Relaxed surfaces of Sr6Ru3O14 (P3)

Miller indices refer to the conventional cell with roughly a = 8.9 Å, c = 5.4 Å. A slab's termination, or an adsorbate's site, needn't be the most stable one. Unless it was free, the lattice is the bulk crystal's, which may come from another functional.

A (01-11) slab (56 O, 12 Ru and 24 Sr atoms), relaxed in r2SCAN+rVV10 with the first 43 atoms held:
92
Lattice="8.8778 0 0 -4.4773 9.2306 0 0 0 32.4051" pbc="T T F"
O 4.437 1.813 12.455
Sr 6.23 3.789 12.509
O 1.632 4.943 13.331
O 4.462 7.395 13.321
O -1.214 5.417 13.669
Sr 8.416 0.812 13.81
Ru 4.568 0.828 13.925
Ru 0.052 3.903 13.935
O -1.16 8.706 13.967
O 1.315 2.4 14.237
O 1.606 9.173 14.37
O 4.769 4.689 14.509
Sr 0.591 6.852 14.51
O 7.351 2.838 14.551
Ru 4.465 6.421 14.812
O 4.181 1.74 15.471
Sr 2.631 3.744 15.727
O 0.376 4.667 15.745
O 2.935 6.492 15.726
O -3.141 6.904 15.965
Sr 2.211 0.18 16.159
Sr -1.974 4.539 16.246
O 8.619 0.335 16.371
Sr 6.264 1.002 16.739
O -0.007 8.257 16.685
O 1.666 2.156 17.561
O 4.496 4.608 17.551
O -1.18 2.63 17.899
Sr 3.973 7.256 18.039
Ru 0.086 1.116 18.164
O -1.126 5.919 18.197
Ru 0.125 7.271 18.154
O -3.129 8.843 18.467
O 1.64 6.386 18.599
O 4.802 1.902 18.738
Sr 0.625 4.065 18.74
O 7.385 0.051 18.781
Ru 4.499 3.634 19.042
O -0.262 8.184 19.701
Sr 2.665 0.957 19.957
O 0.41 1.88 19.974
O 2.969 3.705 19.955
O 5.77 4.117 20.195
Sr 1.973 5.734 7.924
O 4.327 4.893 8.24
O -0.381 5.674 8.186
Sr -2.615 6.504 8.577
O -0.036 1.109 9.104
O 1.571 7.545 9.267
O 3.273 2.237 9.604
Ru 4.332 3.658 9.578
Sr -0.587 3.535 9.714
O -1.148 8.037 9.664
O 5.95 2.811 9.925
Ru 0.032 6.558 9.991
O 1.353 4.987 10.128
O 4.738 7.551 10.23
Sr 5.106 0.388 10.285
Ru 0.056 0.083 10.512
O -1.583 5.549 10.579
O 4.197 4.523 11.202
O 7.402 0.055 11.464
Sr 2.713 6.532 11.534
O 1.301 0.491 11.732
O 0.405 7.365 11.712
Sr 2.169 2.984 11.913
O -0.302 3.09 12.148
Sr -2.055 7.382 12.116
Sr -2.205 6.587 20.346
Sr 6.918 1.783 20.477
O 4.178 6.789 20.52
Sr 1.766 7.485 20.937
O 0.079 5.439 21.134
O -2.769 8.616 21.734
O 4.554 1.9 21.893
Sr 4.007 4.497 22.143
O 3.235 9.119 22.074
Ru 4.506 7.589 22.274
O -1.011 3.206 22.582
O 5.744 6.119 22.636
Ru 0.121 4.575 22.711
O 1.658 3.668 22.841
Sr 0.706 1.3 22.897
O 2.963 6.522 22.894
O 0.36 8.468 23.029
Ru 4.565 1.024 23.469
Sr -1.808 7.595 23.935
O -0.166 5.624 24.081
O 4.772 8.342 24.11
O 2.915 0.899 24.166
Sr 2.44 8.216 24.403
O 5.858 1.243 24.637

A (02-21) slab (112 O, 24 Ru and 48 Sr atoms), relaxed in r2SCAN+rVV10 with the first 74 atoms held:
184
Lattice="13.4255 0 0 5.8405 16.7981 0 0 0 29.7285" pbc="T T F"
Sr 10.451 7.89 12.3
Sr 13.372 16.289 12.3
O 10.731 2.562 12.423
O 13.651 10.961 12.423
O 6.734 5.365 12.743
O 9.654 13.764 12.743
O 4.287 6.56 12.761
O 13.014 8.238 12.807
O 7.208 14.959 12.761
O 15.934 16.637 12.807
Ru 6.155 7.251 12.973
Ru 9.075 15.65 12.973
O 2.624 0.733 13.205
O 8.003 7.936 13.206
O 5.544 9.132 13.205
O 10.923 16.335 13.206
O 7.964 1.906 13.537
O 10.884 10.305 13.537
O 5.072 2.623 13.762
O 2.368 4.245 13.752
Sr 14.859 6.671 13.847
O 7.993 11.022 13.762
O 5.288 12.645 13.752
Sr 17.779 15.071 13.847
O 12.896 4.864 13.9
O 15.816 13.263 13.9
O 12.824 0.554 14.09
O 15.745 8.953 14.09
Sr 8.424 5.856 14.495
Sr 11.344 14.255 14.495
Ru 6.623 2.378 14.608
Sr 14.075 2.597 14.628
Sr 4.613 5.082 14.631
O 10.798 6.922 14.629
Ru 9.543 10.777 14.608
Sr 16.995 10.996 14.628
Sr 7.533 13.481 14.631
O 13.718 15.321 14.629
Sr 10.338 1.642 14.879
O 6.168 6.912 14.93
Sr 13.258 10.041 14.879
O 9.089 15.311 14.93
O 10.239 4.165 15.105
Ru 11.647 5.352 15.063
O 13.159 12.564 15.105
Ru 14.568 13.751 15.063
Sr 3.731 0.821 15.374
Sr 6.651 9.22 15.374
O 6.931 3.892 15.496
O 9.851 12.291 15.496
O 2.934 6.696 15.816
O 13.913 7.891 15.834
O 5.854 15.095 15.816
O 16.833 16.29 15.834
O 6.294 1.17 15.881
O 9.214 9.569 15.881
Ru 12.86 0.183 16.047
Ru 15.78 8.582 16.047
O 1.283 0.868 16.279
O 12.25 2.064 16.279
O 4.203 9.267 16.279
O 15.17 10.463 16.279
O 4.164 3.236 16.611
O 7.084 11.636 16.611
O 14.698 3.954 16.835
O 11.994 5.576 16.826
O 17.618 12.353 16.835
O 14.914 13.975 16.826
Sr 11.059 8.002 16.921
Sr 13.98 16.401 16.921
O 9.096 6.195 16.974
O 12.016 14.594 16.974
O 9.025 1.885 17.164
O 11.945 10.284 17.164
O 7.256 2.205 7.935
Sr 8.682 4.18 7.94
O 10.176 10.604 7.935
Sr 11.603 12.579 7.94
O 9.466 6.461 8.123
O 12.386 14.86 8.123
O 5.445 4.488 8.248
O 8.365 12.887 8.248
O 4.374 1.519 8.679
Ru 5.632 2.774 8.658
Sr 10.879 8.397 8.733
O 7.294 9.918 8.679
Ru 8.552 11.173 8.658
Sr 13.799 16.796 8.733
Sr 7.243 7.472 8.903
Sr 10.163 15.871 8.903
O 10.205 4.15 9.723
O 13.125 12.549 9.723
O 7.79 5.32 9.867
O 10.71 13.719 9.867
Ru 9.662 5.983 10.087
Ru 12.582 14.382 10.087
O 11.47 6.609 10.232
O 14.39 15.008 10.232
O 9.082 7.921 10.322
O 12.003 16.32 10.322
O 6.253 2.8 10.43
O 9.173 11.199 10.43
O 11.981 0.597 10.588
O 9.005 1.215 10.643
O 14.901 8.996 10.588
O 11.925 9.614 10.643
Sr 5.374 5.204 10.794
Sr 8.295 13.603 10.794
O 3.44 3.548 11.034
O 5.977 7.672 10.98
O 6.36 11.947 11.034
O 8.898 16.071 10.98
Sr 12.089 4.509 11.391
Sr 15.009 12.908 11.391
Ru 10.565 0.997 11.521
Sr 4.535 1.289 11.537
O 14.567 5.54 11.516
Ru 13.486 9.396 11.521
Sr 7.456 9.689 11.537
O 17.487 13.939 11.516
Sr 8.377 3.579 11.562
Sr 11.297 11.978 11.562
Sr 0.753 0.327 11.845
Sr 3.673 8.726 11.845
O 14.062 2.851 11.966
Ru 2.025 4.059 11.957
O 9.783 5.563 11.994
O 16.983 11.25 11.966
Ru 4.945 12.458 11.957
O 12.703 13.962 11.994
Sr 4.614 7.163 17.537
Sr 7.534 15.562 17.537
Sr 14.26 6.306 17.629
Sr 17.181 14.705 17.629
Ru 2.833 3.679 17.748
Sr 10.35 3.98 17.727
O 7.022 8.107 17.73
Ru 5.753 12.078 17.748
Sr 13.27 12.379 17.727
O 9.942 16.506 17.73
Sr 6.605 2.917 17.856
Sr 9.525 11.316 17.856
O 6.47 5.469 18.105
O 15.815 8.244 18.099
O 9.39 13.868 18.105
O 18.735 16.643 18.099
Ru 7.85 6.612 18.235
Ru 10.77 15.011 18.235
Sr 13.414 2.244 18.321
Sr 16.334 10.643 18.321
O 3.186 5.249 18.49
O 6.106 13.648 18.49
O 12.618 7.985 18.823
O 15.539 16.384 18.823
O 2.514 2.38 18.869
O 5.435 10.779 18.869
O 7.322 0.83 18.961
O 10.242 9.229 18.961
Ru 9.133 1.503 19.068
Ru 12.053 9.902 19.068
O 11.03 2.174 19.321
O 8.527 3.331 19.342
O 13.95 10.573 19.321
O 11.447 11.73 19.342
O 13.678 4.512 19.432
O 16.598 12.911 19.432
O 8.521 6.676 19.845
O 11.442 15.075 19.845
O 11.072 5.19 20.113
O 13.992 13.589 20.113
Sr 11.417 0.007 20.351
Sr 14.337 8.406 20.351
Sr 10.815 7.573 20.607
Sr 13.736 15.972 20.607
Ru 12.747 4.89 20.911
Ru 15.668 13.289 20.911
O 9.281 1.134 21.024
O 12.201 9.533 21.024
Sr 9.885 3.41 21.278
Sr 12.805 11.809 21.278
O 13.09 6.571 21.494
O 16.011 14.97 21.494
O 12.27 3.623 22.042
O 15.19 12.022 22.042
